Relaxed structures: I-42d CuInSe2(110) on P4mm BaTiO3(100)

2 cells of CuInSe2(110) on 6 of BaTiO3(100), with [1-10] along [001]; the film is strained by +2.7% and −1.3% in the plane and −1.0% along its normal. The learned potential PET-MAD placed the film on the substrate, for up to three pairs of terminations. DFT then relaxed up to 6 Å on each side of the interface, with the rest of the substrate held and the rest of the film rigid, and the same atoms of each slab alone.

The interface (30 Ba, 22 Cu, 22 In, 90 O, 44 Se and 30 Ti atoms), relaxed in r2SCAN+rVV10:
238
Lattice="0 8.0758 0 -11.9285 0 0 0 0 53.76" pbc="T T F"
Ba -11.919 0.02 6.635
Ba -7.943 0.02 6.635
Ba -3.966 0.02 6.635
O -9.947 1.968 6.59
O -5.971 1.968 6.59
O -1.995 1.968 6.59
Ba -11.919 4.058 6.635
Ba -7.943 4.058 6.635
Ba -3.966 4.058 6.635
O -9.947 6.006 6.59
O -5.971 6.006 6.59
O -1.995 6.006 6.59
O -7.961 1.98 8.501
O -3.985 1.98 8.501
O -0.009 1.98 8.501
Ti -9.925 2.074 8.483
Ti -5.949 2.074 8.483
Ti -1.972 2.074 8.483
O -9.943 3.969 8.493
O -5.966 3.969 8.493
O -1.99 3.969 8.493
O -7.961 6.018 8.501
O -3.985 6.018 8.501
O -0.009 6.018 8.501
Ti -9.925 6.112 8.483
Ti -5.949 6.112 8.483
Ti -1.972 6.112 8.483
O -9.943 8.007 8.493
O -5.966 8.007 8.493
O -1.99 8.007 8.493
Ba -11.925 0.014 10.54
Ba -7.949 0.014 10.54
Ba -3.973 0.014 10.54
O -9.943 1.972 10.53
O -5.966 1.972 10.53
O -1.99 1.972 10.53
Ba -11.925 4.052 10.54
Ba -7.949 4.052 10.54
Ba -3.973 4.052 10.54
O -9.943 6.01 10.53
O -5.966 6.01 10.53
O -1.99 6.01 10.53
O -7.952 1.974 12.501
O -3.976 1.974 12.501
O 0 1.974 12.501
Ti -9.94 2.087 12.501
Ti -5.964 2.087 12.501
Ti -1.988 2.087 12.501
O -9.94 3.953 12.501
O -5.964 3.953 12.501
O -1.988 3.953 12.501
O -7.952 6.012 12.501
O -3.976 6.012 12.501
O 0 6.012 12.501
Ti -9.94 6.125 12.501
Ti -5.964 6.125 12.501
Ti -1.988 6.125 12.501
O -9.94 7.991 12.501
O -5.964 7.991 12.501
O -1.988 7.991 12.501
Ba -7.952 0.013 14.489
Ba -3.976 0.013 14.489
Ba 0 0.013 14.489
O -9.94 1.974 14.489
O -5.964 1.974 14.489
O -1.988 1.974 14.489
Ba -7.952 4.051 14.489
Ba -3.976 4.051 14.489
Ba 0 4.051 14.489
O -9.94 6.012 14.489
O -5.964 6.012 14.489
O -1.988 6.012 14.489
O -7.952 1.974 16.477
O -3.976 1.974 16.477
O 0 1.974 16.477
Ti -9.94 2.087 16.477
Ti -5.964 2.087 16.477
Ti -1.988 2.087 16.477
O -9.94 3.953 16.477
O -5.964 3.953 16.477
O -1.988 3.953 16.477
O -7.952 6.012 16.477
O -3.976 6.012 16.477
O 0 6.012 16.477
Ti -9.94 6.125 16.477
Ti -5.964 6.125 16.477
Ti -1.988 6.125 16.477
O -9.94 7.991 16.477
O -5.964 7.991 16.477
O -1.988 7.991 16.477
Ba -7.952 0.013 18.465
Ba -3.976 0.013 18.465
Ba 0 0.013 18.465
O -9.94 1.974 18.465
O -5.964 1.974 18.465
O -1.988 1.974 18.465
Ba -7.952 4.051 18.465
Ba -3.976 4.051 18.465
Ba 0 4.051 18.465
O -9.94 6.012 18.465
O -5.964 6.012 18.465
O -1.988 6.012 18.465
O -7.927 1.975 20.442
Ti -2.037 2.107 20.392
O -1.973 3.952 20.429
O -11.89 6.006 20.441
Ti -2.035 6.138 20.399
O -5.973 7.974 20.45
O -11.893 1.968 20.456
O -3.928 1.972 20.453
Ti -9.972 2.099 20.485
Ti -6.051 2.095 20.466
O -9.93 3.944 20.471
O -5.959 3.943 20.46
O -7.927 5.987 20.465
O -3.925 6.009 20.455
Ti -9.984 6.123 20.46
Ti -6.047 6.122 20.472
O -9.919 7.969 20.462
O -1.967 7.987 20.451
Ba -11.891 0.023 22.443
O -9.875 1.947 22.45
O -6.021 1.954 22.444
O -1.93 2.041 22.42
Ba -4.028 4.044 22.448
Ba -0.015 4.041 22.436
O -1.905 6.002 22.422
Ba -4.038 8.074 22.392
O -9.919 5.986 22.465
O -5.986 5.999 22.459
Ba -7.983 8.068 22.531
Ba -7.965 4.058 22.575
O -3.897 1.947 24.161
Ti -2.088 1.981 24.243
O -3.838 5.976 24.203
Ti -2.066 6.217 24.25
O -0.022 2.017 24.316
Ti -5.947 2.076 24.424
O -5.958 3.858 24.433
O -9.941 3.955 24.354
O -0.057 5.97 24.398
Ti -10.203 6.051 24.435
O -5.772 7.96 24.411
O -1.984 8.043 24.396
Ti -10.176 2.16 24.472
Ti -5.929 6.203 24.462
O -9.95 7.904 24.453
O -7.766 1.651 24.746
O -2.104 3.846 24.803
O -7.767 6.251 24.757
In -8.375 8.033 26.141
In -3.199 3.971 26.663
Se -4.601 1.757 26.845
Se -4.754 6.001 26.912
Se -10.149 1.784 26.98
Se -9.906 5.821 26.991
Cu -3.365 7.838 27.219
Cu -9.011 3.709 27.453
Se -1.427 8.063 28.521
Cu -11.863 1.891 28.675
Se -1.45 3.763 28.662
In -11.865 5.908 28.662
Se -7.439 7.815 28.763
Se -7.226 4.053 28.889
Cu -5.892 6.059 28.989
In -5.967 1.812 29.058
Se -10.409 1.726 30.629
Cu -2.788 3.864 30.669
Se -4.304 5.753 30.716
Cu -8.883 7.905 30.725
In -2.85 7.909 30.747
In -8.958 3.897 30.82
Se -10.435 6.047 30.878
Se -4.281 1.989 31.002
Se -1.422 3.991 32.667
Se -7.386 8.029 32.667
Cu -5.894 1.849 32.794
In -11.853 1.85 32.792
Cu -11.858 5.887 32.794
In -5.889 5.888 32.792
Se -7.385 3.744 32.919
Se -1.421 7.782 32.919
Se -4.402 1.724 34.692
Se -10.366 5.762 34.692
Cu -8.876 3.867 34.819
In -2.906 3.869 34.819
In -8.871 7.907 34.819
Cu -2.912 7.905 34.819
Se -10.369 1.972 34.943
Se -4.404 6.01 34.943
Se -7.386 3.991 36.716
Se -1.422 8.029 36.716
Cu -11.858 1.849 36.843
In -5.889 1.85 36.841
In -11.853 5.888 36.841
Cu -5.894 5.887 36.843
Se -1.421 3.744 36.968
Se -7.385 7.782 36.968
Se -10.366 1.724 38.741
Se -4.402 5.762 38.741
In -8.871 3.869 38.868
Cu -2.912 3.867 38.868
Cu -8.876 7.905 38.868
In -2.906 7.907 38.868
Se -4.404 1.972 38.992
Se -10.369 6.01 38.992
Se -1.422 3.991 40.766
Se -7.386 8.029 40.766
Cu -5.894 1.849 40.893
In -11.853 1.85 40.89
Cu -11.858 5.887 40.893
In -5.889 5.888 40.89
Se -7.385 3.744 41.017
Se -1.421 7.782 41.017
Se -4.406 1.72 42.778
Se -10.371 5.758 42.778
In -2.885 3.834 42.922
In -8.85 7.872 42.922
Se -10.34 1.95 43.037
Cu -8.865 3.872 42.953
Se -4.375 5.988 43.037
Cu -2.901 7.91 42.953
Se -1.339 0.053 44.792
Se -7.303 4.09 44.792
In -5.925 1.904 44.918
In -11.89 5.942 44.918
Se -1.335 3.719 45.024
Se -7.299 7.757 45.024
Cu -11.589 1.885 45.117
Cu -5.624 5.923 45.117
In -9.355 3.72 46.307
Cu -3.297 3.896 46.308
In -3.391 7.758 46.307
Cu -9.261 7.934 46.308
Se -4.427 1.926 47.031
Se -10.391 5.964 47.031
Se -10.444 1.656 47.189
Se -4.48 5.694 47.189

The strained slab of I-42d CuInSe2(110) alone (22 Cu, 22 In and 44 Se atoms), relaxed in r2SCAN+rVV10:
88
Lattice="0 8.0758 0 -11.9285 0 0 0 0 34.56" pbc="T T F"
Se -10.453 2.037 6.942
Se -4.489 6.074 6.941
Se -4.431 1.743 7.085
Se -10.395 5.782 7.085
Cu -9.269 3.829 7.806
In -3.399 3.996 7.793
Cu -3.304 7.865 7.806
In -9.363 8.035 7.794
Cu -11.615 1.791 8.999
Cu -5.65 5.827 8.998
Se -7.317 4.004 9.096
Se -1.353 8.042 9.097
In -5.94 1.778 9.195
In -11.905 5.816 9.195
Se -1.356 3.622 9.325
Se -7.32 7.659 9.324
Se -10.351 1.717 11.081
Se -4.388 5.755 11.08
Cu -2.91 3.836 11.169
In -8.87 3.878 11.204
Cu -8.873 7.874 11.168
In -2.906 7.916 11.204
Se -4.426 1.96 11.34
Se -10.39 5.998 11.34
Se -1.435 3.971 13.105
Se -7.399 8.009 13.105
In -11.866 1.83 13.23
Cu -5.907 1.829 13.232
Cu -11.871 5.867 13.232
In -5.902 5.868 13.23
Se -7.398 3.724 13.357
Se -1.434 7.762 13.357
Se -4.415 1.704 15.13
Se -10.379 5.742 15.13
Cu -8.889 3.847 15.257
In -2.92 3.849 15.257
In -8.884 7.886 15.257
Cu -2.925 7.885 15.257
Se -10.382 1.952 15.381
Se -4.417 5.989 15.381
Se -7.399 3.971 17.155
Se -1.435 8.009 17.155
Cu -11.871 1.829 17.282
In -5.902 1.83 17.279
In -11.866 5.868 17.279
Cu -5.907 5.867 17.282
Se -1.434 3.724 17.406
Se -7.398 7.762 17.406
Se -10.379 1.704 19.18
Se -4.415 5.742 19.18
In -8.884 3.849 19.306
Cu -2.925 3.847 19.306
Cu -8.889 7.885 19.306
In -2.92 7.886 19.306
Se -4.417 1.952 19.43
Se -10.382 5.989 19.43
Se -1.435 3.971 21.204
Se -7.399 8.009 21.204
In -11.866 1.83 21.328
Cu -5.907 1.829 21.331
Cu -11.871 5.867 21.331
In -5.902 5.868 21.328
Se -7.398 3.724 21.456
Se -1.434 7.762 21.456
Se -4.419 1.7 23.216
Se -10.384 5.738 23.216
In -2.898 3.814 23.361
Cu -8.878 3.852 23.391
In -8.862 7.852 23.361
Cu -2.914 7.89 23.391
Se -10.353 1.93 23.475
Se -4.388 5.968 23.475
Se -1.351 0.033 25.231
Se -7.316 4.07 25.231
In -5.938 1.884 25.356
In -11.903 5.922 25.356
Se -1.348 3.699 25.463
Se -7.312 7.737 25.463
Cu -11.602 1.865 25.555
Cu -5.637 5.903 25.555
In -9.368 3.7 26.745
Cu -3.31 3.876 26.746
In -3.404 7.738 26.745
Cu -9.274 7.914 26.746
Se -4.44 1.906 27.47
Se -10.404 5.944 27.47
Se -10.457 1.636 27.627
Se -4.493 5.674 27.627

The interface (30 Ba, 22 Cu, 22 In, 90 O, 44 Se and 30 Ti atoms), relaxed in r2SCAN+rVV10:
238
Lattice="0 8.0758 0 -11.9285 0 0 0 0 56" pbc="T T F"
O -11.832 1.929 7.271
O -7.856 1.929 7.271
O -3.88 1.929 7.271
O -9.893 3.887 7.293
O -5.917 3.887 7.293
O -1.941 3.887 7.293
O -11.832 5.967 7.271
O -7.856 5.967 7.271
O -3.88 5.967 7.271
O -9.893 7.925 7.293
O -5.917 7.925 7.293
O -1.941 7.925 7.293
Ti -10.016 2.096 7.403
Ti -6.04 2.096 7.403
Ti -2.064 2.096 7.403
Ti -10.016 6.134 7.403
Ti -6.04 6.134 7.403
Ti -2.064 6.134 7.403
Ba -7.971 0.009 9.204
Ba -3.995 0.009 9.204
Ba -0.019 0.009 9.204
Ba -7.971 4.047 9.204
Ba -3.995 4.047 9.204
Ba -0.019 4.047 9.204
O -9.918 1.966 9.283
O -5.942 1.966 9.283
O -1.965 1.966 9.283
O -9.918 6.004 9.283
O -5.942 6.004 9.283
O -1.965 6.004 9.283
O -11.88 1.962 11.271
O -7.904 1.962 11.271
O -3.928 1.962 11.271
Ti -10.009 2.101 11.288
Ti -6.033 2.101 11.288
Ti -2.057 2.101 11.288
O -9.921 3.935 11.273
O -5.945 3.935 11.273
O -1.969 3.935 11.273
O -11.88 6 11.271
O -7.904 6 11.271
O -3.928 6 11.271
Ti -10.009 6.139 11.288
Ti -6.033 6.139 11.288
Ti -2.057 6.139 11.288
O -9.921 7.973 11.273
O -5.945 7.973 11.273
O -1.969 7.973 11.273
Ba -7.952 0.013 13.257
Ba -3.976 0.013 13.257
Ba 0 0.013 13.257
O -9.94 1.974 13.257
O -5.964 1.974 13.257
O -1.988 1.974 13.257
Ba -7.952 4.051 13.257
Ba -3.976 4.051 13.257
Ba 0 4.051 13.257
O -9.94 6.012 13.257
O -5.964 6.012 13.257
O -1.988 6.012 13.257
O -7.952 1.974 15.245
O -3.976 1.974 15.245
O 0 1.974 15.245
Ti -9.94 2.087 15.245
Ti -5.964 2.087 15.245
Ti -1.988 2.087 15.245
O -9.94 3.953 15.245
O -5.964 3.953 15.245
O -1.988 3.953 15.245
O -7.952 6.012 15.245
O -3.976 6.012 15.245
O 0 6.012 15.245
Ti -9.94 6.125 15.245
Ti -5.964 6.125 15.245
Ti -1.988 6.125 15.245
O -9.94 7.991 15.245
O -5.964 7.991 15.245
O -1.988 7.991 15.245
Ba -7.952 0.013 17.233
Ba -3.976 0.013 17.233
Ba 0 0.013 17.233
O -9.94 1.974 17.233
O -5.964 1.974 17.233
O -1.988 1.974 17.233
Ba -7.952 4.051 17.233
Ba -3.976 4.051 17.233
Ba 0 4.051 17.233
O -9.94 6.012 17.233
O -5.964 6.012 17.233
O -1.988 6.012 17.233
O -7.952 1.974 19.221
O -3.976 1.974 19.221
O 0 1.974 19.221
Ti -9.94 2.087 19.221
Ti -5.964 2.087 19.221
Ti -1.988 2.087 19.221
O -9.94 3.953 19.221
O -5.964 3.953 19.221
O -1.988 3.953 19.221
O -7.952 6.012 19.221
O -3.976 6.012 19.221
O 0 6.012 19.221
Ti -9.94 6.125 19.221
Ti -5.964 6.125 19.221
Ti -1.988 6.125 19.221
O -9.94 7.991 19.221
O -5.964 7.991 19.221
O -1.988 7.991 19.221
Ba -7.962 0.006 21.193
O -9.975 1.973 21.198
O -5.922 1.969 21.195
O -1.98 1.98 21.229
Ba -7.962 4.05 21.195
Ba -11.89 4.089 21.204
Ba -4.008 4.087 21.199
O -9.944 6.011 21.178
O -5.955 6.011 21.182
O -1.98 6.016 21.199
Ba -11.885 8.043 21.2
Ba -4.013 8.043 21.198
Ti -1.982 2.04 23.031
O -7.943 1.982 23.203
O -9.95 3.959 23.242
O -5.953 3.962 23.209
O -11.921 6.023 23.221
O -7.946 6.009 23.208
O -3.949 6.027 23.22
O -9.934 8.01 23.23
O -5.97 8.009 23.214
O -3.875 1.961 23.331
O -0.05 1.957 23.337
Ti -9.952 2.067 23.278
Ti -6.011 2.062 23.26
O -1.963 3.902 23.309
Ti -9.953 6.115 23.285
Ti -6 6.105 23.255
Ti -1.975 6.127 23.3
O -1.962 8.071 23.32
O -9.9 1.953 25.12
O -5.982 1.968 25.108
Ba -4.002 4.057 25.107
O -9.917 6.022 25.129
O -5.978 6.006 25.111
O -1.957 6.007 25.128
Ba -4.021 8.039 25.145
Ba -7.951 0.018 25.168
Ba -11.919 4.038 25.229
Ba -7.956 4.048 25.16
Ba -11.9 0.016 25.252
O -1.734 2.02 26.133
In -2.326 1.978 28.065
Se -9.786 3.764 28.142
Se -9.754 8.064 28.29
Se -3.694 4.232 28.362
Se -3.86 8.016 28.393
Cu -8.614 1.942 28.949
Cu -2.548 6.212 28.97
In -8.786 5.829 29.18
Cu -11.025 4.015 30.196
Se -6.693 1.818 30.27
Se -0.813 2.261 30.313
Se -0.633 5.936 30.263
Cu -5.093 0.02 30.386
In -11.303 0.15 30.423
In -5.213 3.967 30.39
Se -6.617 6.185 30.505
Se -9.701 4.131 32.245
Se -3.679 0.115 32.3
Cu -2.18 2.028 32.294
Cu -8.211 6.043 32.301
In -8.212 1.984 32.391
In -2.237 6.005 32.356
Se -3.728 3.869 32.538
Se -9.722 7.936 32.502
Se -0.766 1.879 34.273
Se -6.731 5.916 34.273
In -11.198 4.019 34.397
Cu -5.239 4.021 34.4
Cu -11.203 8.058 34.4
In -5.234 8.057 34.397
Se -6.73 2.126 34.524
Se -0.766 6.163 34.524
Se -9.711 0.107 36.298
Se -3.746 4.145 36.298
Cu -8.221 2.002 36.424
In -2.251 2.001 36.425
In -8.216 6.039 36.425
Cu -2.257 6.04 36.424
Se -9.714 3.898 36.548
Se -3.749 7.936 36.548
Se -6.731 1.879 38.322
Se -0.766 5.916 38.322
Cu -11.203 4.021 38.449
In -5.234 4.019 38.446
In -11.198 8.057 38.446
Cu -5.239 8.058 38.449
Se -0.766 2.126 38.574
Se -6.73 6.163 38.574
Se -3.746 0.107 40.347
Se -9.711 4.145 40.347
In -8.216 2.001 40.474
Cu -2.257 2.002 40.473
Cu -8.221 6.04 40.473
In -2.251 6.039 40.474
Se -3.749 3.898 40.597
Se -9.714 7.936 40.597
Se -0.766 1.879 42.371
Se -6.731 5.916 42.371
In -11.198 4.019 42.496
Cu -5.239 4.021 42.498
Cu -11.203 8.058 42.498
In -5.234 8.057 42.496
Se -6.73 2.126 42.623
Se -0.766 6.163 42.623
Se -9.716 0.111 44.384
Se -3.751 4.149 44.384
In -2.23 2.035 44.528
In -8.194 6.073 44.528
Cu -8.21 1.997 44.559
Se -9.685 3.919 44.642
Cu -2.246 6.035 44.559
Se -3.72 7.957 44.642
Se -6.648 1.779 46.398
Se -0.683 5.817 46.398
In -5.27 3.966 46.524
In -11.235 8.004 46.524
Se -0.68 2.151 46.63
Se -6.644 6.189 46.63
Cu -10.934 3.984 46.722
Cu -4.969 8.022 46.722
Cu -2.642 1.974 47.913
In -8.7 2.15 47.913
Cu -8.606 6.011 47.913
In -2.736 6.188 47.913
Se -3.772 3.943 48.637
Se -9.736 7.981 48.637
Se -3.825 0.175 48.794
Se -9.789 4.213 48.794
